Relaxed structures from a DFT study of an O vacancy holding one H in amorphous In-Ga-Zn oxide (In:Ga:Zn = 4:2:3)

They can include metastable forms and reference structures, such as a clean host or a free molecule. Learned potentials proposed many of the starting structures, and made any amorphous part.

A periodic cell (Ga16HIn32O95Zn24, charge -1), relaxed in r2SCAN:
168
Lattice="12.9333 0 0 0 12.9333 0 0 0 12.9333" pbc="T T T"
In 5.144 7.733 0.027
O 10.637 9.701 0.006
Zn 3.638 1.927 0.1
Zn 2.884 4.766 0.265
Ga 11.514 8.01 0.338
O 2.046 0.746 0.499
Zn 9.953 1.139 0.549
O 5.201 0.83 0.666
Zn 8.901 10.473 0.703
Ga 6.918 1.455 0.792
O 1.383 5.82 0.781
O 0.288 8.816 0.779
In 11.697 11.359 1.011
O 6.961 3.233 1.073
O 8.812 5.568 1.35
O 9.74 12.245 1.261
Zn 5.441 4.379 1.383
Zn 1.835 7.6 1.435
O 6.572 8.237 1.425
In 3.479 10.254 1.441
O 3.704 3.425 1.51
O 0.167 2.514 1.569
O 3.692 8.15 1.663
O 11.727 4.942 1.829
O 9.839 2.487 2.031
O 10.65 7.708 1.992
Zn 1.098 0.846 2.211
Ga 11.557 3.133 2.237
Zn 7.511 6.806 2.289
Zn 5.271 12.788 2.283
Ga 10.326 5.982 2.392
O 5.26 10.852 2.387
O 12.625 12.561 2.411
O 7.24 0.617 2.462
Zn 0.565 5.395 2.526
O 8.233 10.421 2.498
In 8.188 3.879 2.628
O 6.502 5.265 2.83
Ga 6.626 9.471 2.773
O 11.334 10.228 2.829
Zn 0.194 9.107 2.863
O 2.004 10.176 2.915
Ga 8.467 12.249 2.932
O 0.94 7.222 3.219
In 3.167 3.361 3.519
In 9.839 8.984 3.634
O 1.953 1.641 3.744
Zn 4.058 7.953 3.717
O 7.973 8.057 3.721
O 9.635 5.217 3.932
O 11.665 2.762 4.035
O 1.364 4.38 3.985
O 3.768 5.982 4
O 9.879 12.762 4.03
O 4.8 0.237 4.134
O 5.108 3.199 4.148
In 12.03 11.749 4.239
Zn 6.285 1.603 4.325
O 8.028 2.75 4.425
O 5.621 9.157 4.371
In 9.922 1.846 4.476
Zn 0.492 2.688 4.681
In 5.522 5.115 4.7
O 7.456 11.934 4.677
O 12.856 9.724 4.796
O 10.927 7.53 4.857
In 1.897 6.319 4.991
In 1.934 10.187 5.04
In 5.517 11.279 4.998
In 2.882 0.414 5.212
O 1.015 12.256 5.205
O 2.934 8.287 5.321
Zn 6.98 8.044 5.439
Ga 10.301 5.914 5.529
O 9.501 9.824 5.586
O 3.541 11.352 5.678
O 6.632 6.233 5.904
Ga 12.163 8.45 5.887
In 9.206 11.835 5.939
O 3.288 2.265 6.07
O 11.3 12.282 6.142
O 6.351 1.739 6.335
O 0.51 7.232 6.307
O 11.522 4.881 6.439
O 0.127 1.986 6.527
Zn 7.961 2.92 6.487
O 9.762 2.071 6.59
O 1.95 4.915 6.738
O 9.388 6.6 7.046
Ga 4.819 2.552 7.065
Zn 1.707 2.963 7.113
In 0.15 12.8 7.104
O 4.766 4.416 7.222
O 7.22 8.834 7.218
Zn 2.826 8.369 7.28
O 1.619 10.013 7.311
O 5.6 11.45 7.262
In 9.431 8.733 7.377
In 11.455 3.038 7.522
O 11.541 9.074 7.49
O 2.247 0.198 7.638
Zn 6.543 0.196 7.584
Zn 6.467 5.521 7.68
In 0.122 5.811 7.734
O 8.379 12.522 7.687
In 3.274 11.314 7.86
O 7.543 3.963 7.979
Ga 3.273 5.075 8.13
Ga 5.952 9.822 8.08
Zn 9.482 0.977 8.344
O 2.427 6.862 8.36
O 4.133 9.435 8.383
O 4.985 1.3 8.502
O 0.072 3.961 8.711
Ga 9.913 5.797 8.656
O 2.662 3.133 8.795
In 0.125 9.76 8.795
O 10.068 3.954 8.93
O 12.687 11.807 8.9
O 11.535 6.543 9.057
O 5.769 6.573 9.096
O 11.164 1.521 9.178
In 2.888 1.141 9.435
O 9.101 8.777 9.432
O 8.131 1.667 9.749
Ga 8.099 3.745 9.761
O 8.485 5.913 9.82
In 7.315 7.734 9.871
O 6.312 9.646 9.876
O 3.335 5.277 10.049
O 3.12 11.727 10.015
Ga 2.433 7.125 10.224
O 1.654 8.989 10.234
In 1.423 4.144 10.321
In 5.888 1.6 10.403
In 11.955 12.912 10.515
O 6.346 3.647 10.58
O 11.958 9.248 10.556
O 9.937 12.106 10.599
O 1.018 0.987 10.698
In 10.881 3.097 10.732
Zn 12.074 7.283 10.718
In 3.67 9.781 10.714
O 6.679 12.479 10.711
In 5.28 5.441 10.832
O 0.902 6.239 10.768
Ga 8.424 0.171 10.924
In 9.98 9.983 10.871
O 4.006 1.296 11.183
O 3.842 7.75 11.262
Ga 6.498 10.745 11.369
O 9.083 3.876 11.46
O 12.518 3.978 11.658
O 6.761 6.819 11.757
In 2.01 12.367 11.823
Zn 0.627 9.681 11.914
O 8.149 10.279 11.943
O 11.368 1.437 12.097
O 2.243 3.337 12.058
In 8.671 5.816 12.105
H 9.557 7.336 12.106
O 12.832 11.631 12.118
O 5.117 10.003 12.335
O 8.241 1.015 12.542
In 0.52 2.182 12.516
Zn 12.748 5.74 12.55
O 2.47 10.476 12.562
O 4.662 5.564 12.915

A periodic cell (Ga16HIn32O95Zn24, charge -1), relaxed in HSE06:
168
Lattice="12.9333 0 0 0 12.9333 0 0 0 12.9333" pbc="T T T"
In 5.14 7.742 0.005
O 10.637 9.701 0.007
Zn 3.64 1.904 0.091
Zn 2.892 4.76 0.237
Ga 11.507 8.014 0.354
O 2.037 0.743 0.483
Zn 9.947 1.138 0.546
O 5.2 0.829 0.685
Zn 8.905 10.505 0.697
Ga 6.915 1.438 0.798
O 1.388 5.801 0.788
O 0.282 8.816 0.799
In 11.691 11.338 1.036
O 6.965 3.214 1.08
Zn 5.452 4.377 1.347
O 8.812 5.565 1.348
O 9.766 12.249 1.278
Zn 1.829 7.58 1.431
O 6.539 8.22 1.43
O 0.126 2.471 1.545
O 3.711 3.428 1.493
In 3.439 10.239 1.459
O 3.68 8.154 1.64
O 11.731 4.935 1.862
O 9.835 2.501 2.021
O 10.638 7.7 2
Zn 1.085 0.834 2.197
Ga 11.55 3.129 2.24
Zn 7.509 6.809 2.292
O 5.237 10.838 2.309
Zn 5.287 12.763 2.289
Ga 10.323 5.975 2.39
O 12.671 12.488 2.429
O 7.239 0.601 2.465
Zn 0.57 5.398 2.539
O 8.209 10.434 2.481
In 8.192 3.874 2.614
Ga 6.602 9.49 2.741
O 6.508 5.25 2.814
Zn 0.211 9.101 2.89
O 11.326 10.214 2.859
O 2.025 10.153 2.963
Ga 8.459 12.242 2.956
O 0.958 7.214 3.23
In 3.153 3.337 3.478
In 9.836 8.974 3.649
O 1.959 1.626 3.735
Zn 4.037 7.991 3.719
O 7.973 8.07 3.713
O 9.633 5.226 3.933
O 11.665 2.724 4.025
O 1.388 4.368 3.984
O 3.767 6.026 3.998
O 9.867 12.774 4.043
O 4.809 0.216 4.145
O 5.065 3.212 4.166
Zn 6.265 1.623 4.332
O 5.615 9.198 4.349
In 12.049 11.729 4.255
O 8.033 2.753 4.409
In 9.916 1.848 4.486
Zn 0.492 2.681 4.681
In 5.504 5.131 4.653
O 7.462 11.908 4.688
O 12.876 9.726 4.819
O 10.932 7.535 4.864
In 1.916 6.323 5
In 5.528 11.284 5.041
In 1.945 10.191 5.081
In 2.89 0.405 5.203
O 1.032 12.257 5.231
Zn 6.965 8.053 5.421
O 2.936 8.299 5.352
Ga 10.305 5.919 5.525
O 9.528 9.826 5.598
O 3.546 11.363 5.71
O 6.567 6.247 5.884
Ga 12.171 8.447 5.894
In 9.223 11.828 5.936
O 3.279 2.221 6.098
O 11.318 12.283 6.13
O 6.35 1.754 6.337
O 0.505 7.21 6.291
O 11.509 4.871 6.435
O 0.127 1.991 6.535
Zn 7.962 2.925 6.484
O 9.772 2.091 6.587
O 1.959 4.917 6.742
O 9.396 6.606 7.04
Ga 4.809 2.541 7.073
Zn 1.713 2.958 7.135
In 0.156 12.812 7.108
O 7.23 8.857 7.184
O 4.756 4.393 7.261
Zn 2.852 8.387 7.313
O 1.628 10.018 7.343
O 5.615 11.45 7.263
In 9.437 8.73 7.378
In 11.46 3.04 7.53
O 11.551 9.068 7.494
Zn 6.553 0.198 7.578
O 2.232 0.192 7.698
Zn 6.448 5.518 7.659
In 0.113 5.797 7.705
O 8.397 12.541 7.658
In 3.265 11.328 7.891
O 7.575 3.993 7.967
Ga 3.267 5.072 8.14
Ga 5.971 9.825 8.078
Zn 9.481 0.997 8.342
O 2.446 6.865 8.364
O 4.148 9.475 8.421
O 4.992 1.293 8.501
Ga 9.921 5.794 8.644
O 0.085 3.968 8.691
O 2.648 3.126 8.822
In 0.112 9.782 8.8
O 10.084 3.957 8.935
O 12.664 11.82 8.893
O 11.547 6.531 9.03
O 5.797 6.577 9.099
O 11.165 1.532 9.184
O 9.124 8.766 9.429
In 2.889 1.145 9.47
O 8.131 1.672 9.756
Ga 8.105 3.774 9.752
O 8.507 5.916 9.819
O 6.408 9.643 9.839
In 7.34 7.724 9.876
O 3.337 5.279 10.051
O 3.096 11.733 10.054
Ga 2.428 7.122 10.222
O 1.631 8.992 10.241
In 1.412 4.153 10.314
In 5.907 1.621 10.373
O 11.943 9.259 10.549
In 11.941 12.916 10.513
O 6.356 3.663 10.559
O 9.933 12.107 10.588
O 1.008 0.972 10.715
In 10.867 3.092 10.735
Zn 12.074 7.293 10.683
In 3.627 9.789 10.739
O 6.679 12.486 10.694
In 5.287 5.446 10.813
O 0.901 6.238 10.771
Ga 8.418 0.167 10.923
In 9.972 9.989 10.869
O 4.046 1.353 11.166
O 3.818 7.76 11.266
Ga 6.508 10.742 11.328
O 9.084 3.89 11.451
O 12.506 3.97 11.638
O 6.767 6.817 11.749
In 1.955 12.347 11.839
Zn 0.599 9.672 11.922
O 8.157 10.316 11.936
O 2.214 3.339 12.043
O 11.358 1.44 12.081
In 8.671 5.816 12.106
H 9.549 7.333 12.103
O 12.808 11.626 12.13
O 5.128 9.982 12.264
O 8.233 0.993 12.548
In 0.51 2.186 12.5
Zn 12.763 5.731 12.542
O 2.462 10.482 12.586
O 4.67 5.567 12.887

A periodic cell (Ga16HIn32O95Zn24, charge +1), relaxed in r2SCAN:
168
Lattice="12.9333 0 0 0 12.9333 0 0 0 12.9333" pbc="T T T"
O 4.714 5.547 0.022
Zn 3.618 1.972 0.112
In 5.126 7.733 0.066
Zn 2.891 4.793 0.277
Ga 11.467 8.066 0.305
O 2.051 0.752 0.509
Zn 9.971 1.188 0.55
O 5.207 0.955 0.719
O 0.255 8.776 0.746
Zn 8.872 10.475 0.688
Ga 6.93 1.518 0.809
O 1.368 5.83 0.763
O 6.975 3.374 1.014
In 11.666 11.408 1.015
O 9.688 12.29 1.211
O 8.731 5.538 1.327
Zn 1.817 7.605 1.429
O 6.564 8.263 1.422
In 3.454 10.264 1.452
O 0.136 2.518 1.6
O 3.642 3.451 1.565
Zn 5.316 4.407 1.624
O 3.674 8.155 1.668
O 11.715 4.973 1.757
O 10.533 7.733 1.905
O 9.802 2.545 2.024
Zn 1.092 0.838 2.217
Ga 11.526 3.174 2.239
Ga 10.292 5.995 2.283
Zn 7.5 6.846 2.303
O 5.251 10.902 2.312
Zn 5.257 12.833 2.297
O 12.583 12.6 2.427
O 7.25 0.708 2.466
Zn 0.559 5.387 2.508
O 8.207 10.47 2.481
Ga 6.591 9.531 2.744
In 8.186 3.928 2.776
O 11.337 10.233 2.799
O 6.504 5.297 2.903
Zn 0.181 9.114 2.856
O 1.975 10.18 2.914
Ga 8.452 12.294 2.906
O 0.914 7.226 3.193
In 3.146 3.339 3.595
In 9.823 9.014 3.604
Zn 4.054 7.967 3.728
O 7.963 8.096 3.713
O 1.937 1.62 3.765
O 9.626 5.266 3.87
O 1.337 4.379 3.981
O 3.754 5.984 3.991
O 9.876 12.766 4
O 11.611 2.886 4.064
O 5.147 3.229 4.069
O 4.796 0.244 4.157
In 12.025 11.741 4.249
O 5.596 9.208 4.339
Zn 6.276 1.599 4.369
In 9.946 1.823 4.512
O 8.045 2.742 4.482
Zn 0.458 2.661 4.629
O 7.437 11.993 4.667
In 5.47 5.127 4.778
O 10.936 7.553 4.781
O 12.846 9.737 4.796
In 1.872 6.335 4.956
In 1.928 10.186 5.045
In 5.524 11.298 5.055
In 2.881 0.406 5.239
O 1.011 12.25 5.221
O 2.922 8.283 5.329
Zn 6.972 8.101 5.413
Ga 10.222 6.003 5.466
O 9.551 9.858 5.556
O 3.538 11.343 5.695
O 6.594 6.301 5.907
Ga 12.134 8.458 5.871
In 9.187 11.846 5.916
O 3.33 2.298 6.034
O 11.28 12.362 6.13
O 0.455 7.196 6.248
O 6.354 1.761 6.365
O 0.13 1.996 6.498
Zn 7.971 2.916 6.532
O 9.764 2.069 6.615
O 1.939 4.899 6.709
O 11.266 5.003 6.658
O 9.283 6.695 6.968
Ga 4.83 2.58 7.093
Zn 1.724 2.934 7.077
O 7.23 8.972 7.132
In 0.151 12.796 7.107
O 4.784 4.459 7.218
Zn 2.828 8.373 7.288
O 1.62 10.011 7.325
O 5.57 11.478 7.329
In 9.399 8.803 7.379
In 11.478 3.018 7.502
O 11.525 9.085 7.478
O 2.266 0.223 7.635
Zn 6.543 0.212 7.624
Zn 6.504 5.622 7.678
O 8.376 12.513 7.687
In 0.212 5.855 7.772
In 3.275 11.315 7.878
O 7.507 4.007 8.001
Ga 3.242 5.048 8.096
Ga 5.957 9.816 8.11
Zn 9.548 0.894 8.331
Ga 10.111 5.732 8.347
O 2.351 6.854 8.352
O 4.133 9.42 8.405
O 5.02 1.375 8.555
O 0.043 3.976 8.722
O 2.653 3.135 8.769
In 0.115 9.755 8.786
O 10.054 3.921 8.901
O 12.681 11.81 8.903
O 11.595 6.582 9.009
O 11.186 1.512 9.164
O 5.971 6.649 9.165
O 9.107 8.897 9.44
In 2.917 1.142 9.454
O 8.082 1.672 9.721
Ga 8.19 3.645 9.672
O 8.799 6.09 9.737
O 6.317 9.629 9.903
O 3.33 5.281 10.001
O 3.142 11.751 10.035
In 7.455 7.787 10.083
Ga 2.389 7.143 10.227
O 1.686 8.986 10.246
In 1.429 4.134 10.322
In 11.99 -0.001 10.525
In 5.915 1.662 10.459
H 9.249 5.775 10.537
O 11.979 9.26 10.557
O 9.934 12.182 10.62
O 1.045 1.004 10.714
In 10.966 3.109 10.682
Zn 11.996 7.276 10.721
In 3.693 9.763 10.707
O 6.5 3.785 10.806
In 5.212 5.578 10.8
O 0.876 6.242 10.787
O 6.694 12.506 10.815
In 10.023 10.078 10.855
Ga 8.423 0.224 10.964
O 4.042 1.386 11.196
O 3.901 7.674 11.224
O 9.165 3.979 11.324
Ga 6.505 10.744 11.385
O 12.552 3.967 11.656
In 1.999 12.356 11.839
O 6.88 6.673 11.854
Zn 0.628 9.681 11.914
O 8.146 10.186 11.926
O 11.378 1.469 12.09
O 2.254 3.358 12.073
O 12.825 11.647 12.128
O 5.116 9.968 12.325
O 8.245 1.218 12.51
In 0.535 2.19 12.55
In 7.724 4.789 12.525
Zn 12.734 5.71 12.547
O 2.467 10.461 12.558
O 10.622 9.755 12.918

A periodic cell (Ga16HIn32O95Zn24, charge +1), relaxed in HSE06:
168
Lattice="12.9333 0 0 0 12.9333 0 0 0 12.9333" pbc="T T T"
O 4.714 5.562 0.001
In 5.111 7.749 0.046
Zn 3.614 1.958 0.102
Zn 2.892 4.79 0.258
Ga 11.457 8.07 0.319
O 2.041 0.754 0.496
Zn 9.964 1.184 0.546
O 5.211 0.974 0.73
Zn 8.881 10.511 0.688
Ga 6.932 1.521 0.81
O 1.369 5.816 0.773
O 0.244 8.783 0.762
O 6.99 3.38 0.998
In 11.664 11.388 1.036
O 9.718 12.295 1.233
O 8.728 5.54 1.33
Zn 1.805 7.594 1.425
O 6.525 8.247 1.428
In 3.408 10.259 1.47
O 0.093 2.477 1.571
O 3.653 3.461 1.553
Zn 5.327 4.418 1.584
O 3.656 8.167 1.644
O 11.713 4.967 1.79
O 10.525 7.727 1.915
O 9.793 2.565 2.001
Zn 1.077 0.834 2.207
Ga 11.515 3.169 2.239
O 5.224 10.896 2.231
Ga 10.288 5.993 2.288
Zn 7.488 6.849 2.308
Zn 5.273 12.818 2.291
O 12.628 12.529 2.444
O 7.248 0.701 2.46
Zn 0.556 5.397 2.522
O 8.176 10.487 2.466
Ga 6.561 9.555 2.707
In 8.196 3.929 2.768
O 11.325 10.222 2.828
O 6.508 5.275 2.896
Zn 0.19 9.11 2.882
Ga 8.441 12.293 2.929
O 1.989 10.164 2.96
O 0.929 7.223 3.204
In 3.132 3.324 3.557
In 9.819 9.004 3.62
Zn 4.036 8.004 3.73
O 7.963 8.104 3.705
O 1.94 1.614 3.759
O 9.624 5.27 3.876
O 11.611 2.842 4.049
O 1.357 4.373 3.98
O 3.757 6.027 3.987
O 9.861 12.78 4.013
O 5.1 3.24 4.109
O 4.801 0.226 4.158
O 5.591 9.252 4.314
In 12.041 11.723 4.263
Zn 6.254 1.615 4.379
In 9.942 1.824 4.531
O 8.051 2.743 4.468
Zn 0.459 2.663 4.636
In 5.454 5.144 4.746
O 7.438 11.977 4.677
O 10.937 7.556 4.79
O 12.861 9.738 4.817
In 1.892 6.341 4.958
In 1.934 10.19 5.083
In 5.531 11.306 5.089
In 2.885 0.399 5.23
O 1.025 12.252 5.243
Zn 6.96 8.112 5.397
O 2.923 8.295 5.356
Ga 10.23 6.003 5.47
O 9.559 9.855 5.569
O 3.541 11.356 5.72
O 6.538 6.317 5.896
Ga 12.141 8.452 5.877
In 9.199 11.836 5.91
O 3.32 2.25 6.071
O 11.294 12.357 6.117
O 0.452 7.173 6.224
O 6.355 1.766 6.37
O 0.128 2.003 6.508
Zn 7.972 2.912 6.529
O 9.778 2.088 6.617
O 1.964 4.902 6.707
O 11.267 4.994 6.653
O 9.302 6.697 6.973
Ga 4.824 2.566 7.099
Zn 1.728 2.935 7.101
O 7.236 8.981 7.113
In 0.153 12.808 7.108
O 4.783 4.434 7.247
Zn 2.841 8.382 7.319
O 5.581 11.472 7.329
In 9.403 8.797 7.383
O 1.626 10.014 7.355
In 11.486 3.028 7.517
O 11.532 9.078 7.478
Zn 6.553 0.206 7.624
O 2.25 0.211 7.686
Zn 6.494 5.611 7.662
In 0.229 5.85 7.749
O 8.395 12.528 7.661
In 3.27 11.323 7.901
O 7.539 4.023 7.994
Ga 3.246 5.037 8.107
Ga 5.971 9.813 8.11
Zn 9.56 0.903 8.326
Ga 10.132 5.735 8.352
O 2.349 6.848 8.358
O 4.144 9.447 8.436
O 5.024 1.366 8.557
O 0.076 3.984 8.693
O 2.65 3.13 8.796
In 0.099 9.778 8.786
O 10.071 3.926 8.914
O 12.658 11.824 8.893
O 11.631 6.574 8.984
O 11.193 1.523 9.171
O 6 6.632 9.173
O 9.126 8.893 9.439
In 2.911 1.144 9.474
O 8.085 1.674 9.726
Ga 8.186 3.633 9.665
O 8.855 6.117 9.748
O 6.401 9.614 9.872
O 3.343 5.283 10.002
In 7.481 7.765 10.074
O 3.12 11.748 10.061
Ga 2.386 7.141 10.226
In 1.425 4.144 10.317
O 1.665 8.984 10.255
In 5.916 1.665 10.441
In 11.981 0.002 10.524
H 9.234 5.694 10.533
O 11.966 9.28 10.548
O 9.932 12.185 10.602
O 1.034 0.992 10.727
In 10.949 3.1 10.691
Zn 12.002 7.293 10.69
In 3.65 9.769 10.725
O 6.503 3.779 10.795
In 5.225 5.573 10.791
O 0.886 6.234 10.797
O 6.687 12.511 10.785
In 10.015 10.087 10.854
Ga 8.414 0.21 10.959
O 4.056 1.41 11.183
O 3.885 7.682 11.22
O 9.159 4.004 11.309
Ga 6.509 10.738 11.341
O 12.542 3.96 11.634
O 6.891 6.661 11.844
In 1.966 12.348 11.848
Zn 0.602 9.684 11.921
O 8.157 10.258 11.922
O 11.367 1.472 12.075
O 2.233 3.361 12.062
O 12.807 11.65 12.139
O 5.124 9.949 12.257
O 8.236 1.189 12.511
In 0.528 2.193 12.532
In 7.734 4.799 12.524
Zn 12.75 5.704 12.537
O 2.459 10.473 12.577
O 10.62 9.757 12.918

A periodic cell (Ga16HIn32O95Zn24, charge +1), relaxed in r2SCAN:
168
Lattice="12.9333 0 0 0 12.9333 0 0 0 12.9333" pbc="T T T"
O 4.631 5.588 0.022
O 10.601 9.725 0.003
Zn 3.628 2.002 0.087
In 5.065 7.788 0.075
Zn 2.842 4.794 0.339
Zn 10.007 1.11 0.448
Ga 11.469 8.063 0.363
O 2.087 0.735 0.516
O 5.245 1.038 0.665
Ga 6.97 1.609 0.743
Zn 8.866 10.492 0.686
O 1.342 5.857 0.82
O 0.242 8.819 0.79
O 7.059 3.472 0.863
In 11.68 11.367 1.023
O 9.716 12.28 1.203
O 8.767 5.648 1.315
O 6.508 8.29 1.433
Zn 5.377 4.416 1.484
Zn 1.781 7.629 1.485
In 3.363 10.308 1.518
O 0.164 2.525 1.588
O 3.682 3.471 1.589
O 9.819 2.676 1.7
O 3.63 8.203 1.702
O 11.725 4.994 1.806
O 10.622 7.746 2.016
Zn 1.093 0.843 2.216
Ga 11.524 3.16 2.166
Zn 5.255 12.881 2.216
Zn 7.487 6.879 2.279
O 5.2 10.948 2.283
O 7.252 0.76 2.408
Ga 10.301 6.013 2.36
O 12.601 12.579 2.415
O 8.158 10.512 2.46
Zn 0.553 5.409 2.577
In 8.223 3.939 2.674
Ga 6.547 9.578 2.721
O 6.518 5.29 2.838
O 11.307 10.248 2.841
Zn 0.13 9.112 2.922
Ga 8.426 12.328 2.871
O 1.906 10.201 2.978
O 0.882 7.246 3.273
In 3.153 3.352 3.605
O 7.94 8.134 3.696
In 9.813 9.013 3.657
O 1.904 1.652 3.766
Zn 4.004 7.998 3.756
O 9.603 5.269 3.92
O 11.575 2.78 3.967
O 1.341 4.397 4.035
O 3.708 6.023 4.033
O 9.851 12.751 3.969
O 4.756 0.274 4.086
O 5.147 3.246 4.13
Zn 6.28 1.6 4.293
O 5.562 9.261 4.325
In 12.001 11.772 4.25
O 8.094 2.716 4.377
In 9.973 1.758 4.615
Zn 0.412 2.718 4.63
O 7.405 12.046 4.643
In 5.483 5.182 4.686
O 10.841 7.55 4.936
O 12.787 9.75 4.861
In 5.483 11.352 5.013
In 1.835 6.354 5.051
In 1.877 10.205 5.107
In 2.847 0.428 5.214
O 0.967 12.27 5.243
Zn 6.94 8.159 5.383
O 2.892 8.311 5.368
Ga 10.227 5.926 5.574
O 9.52 9.862 5.602
O 3.507 11.386 5.691
O 6.551 6.359 5.87
Ga 12.104 8.461 5.942
In 9.137 11.843 5.912
O 3.305 2.318 6.014
O 11.219 12.5 6.098
O 6.332 1.758 6.293
Zn 7.905 2.976 6.385
O 0.441 7.237 6.383
O 0.094 2.037 6.498
O 11.458 4.879 6.463
O 9.687 2.14 6.647
O 1.799 4.907 6.814
Ga 4.837 2.624 7.026
Zn 1.725 2.92 7.05
O 9.323 6.572 7.145
O 7.236 8.951 7.131
In 0.111 12.85 7.115
O 4.684 4.488 7.212
Zn 2.859 8.412 7.327
O 5.57 11.492 7.29
In 9.383 8.729 7.395
O 1.631 10.036 7.357
In 11.42 3.041 7.498
O 11.486 9.104 7.542
Zn 6.509 0.245 7.587
O 2.244 0.263 7.637
Zn 6.353 5.679 7.626
O 8.34 12.54 7.676
O 7.371 4.039 7.832
In 0.025 5.786 7.79
In 3.275 11.365 7.882
Ga 3.18 5.076 8.137
Ga 5.979 9.848 8.096
Zn 9.487 0.943 8.323
O 2.465 6.887 8.374
O 4.154 9.488 8.449
O 5.01 1.435 8.511
O 2.524 3.162 8.794
Ga 9.857 5.844 8.793
In 0.115 9.766 8.807
O 12.749 3.959 8.931
O 12.669 11.818 8.883
O 9.922 3.936 8.987
O 11.169 1.505 9.106
O 11.492 6.541 9.13
O 5.865 6.621 9.177
In 2.907 1.187 9.455
Ga 8.044 3.78 9.5
O 9.187 8.61 9.501
O 8.073 1.755 9.707
O 6.469 9.617 9.838
O 3.128 11.788 10.043
O 3.296 5.258 10.054
O 8.507 5.737 10.077
In 7.408 7.682 10.077
Ga 2.383 7.159 10.233
O 1.663 9.012 10.253
In 5.945 1.675 10.418
In 1.409 4.168 10.384
In 11.97 12.919 10.505
In 11.117 3.155 10.573
O 11.967 9.259 10.576
O 9.924 12.139 10.56
O 1.046 0.999 10.711
In 3.662 9.793 10.71
O 6.696 12.501 10.692
O 6.597 3.822 10.803
O 0.862 6.274 10.791
Zn 12.016 7.282 10.799
In 9.994 10.013 10.845
Ga 8.422 0.21 10.889
In 5.169 5.566 10.854
O 4.076 1.463 11.155
O 3.867 7.708 11.234
Ga 6.525 10.745 11.31
O 12.597 3.979 11.748
In 1.98 12.351 11.838
O 6.774 6.768 11.909
Zn 0.616 9.682 11.932
O 8.16 10.24 11.912
O 11.42 1.456 12.019
O 9.612 3.865 11.954
O 2.274 3.348 12.111
O 12.817 11.636 12.124
O 5.135 9.993 12.244
In 7.929 5.029 12.329
O 8.253 1.144 12.462
In 0.556 2.162 12.548
Zn 12.675 5.703 12.648
O 2.463 10.465 12.581
H 9.772 3.449 12.823
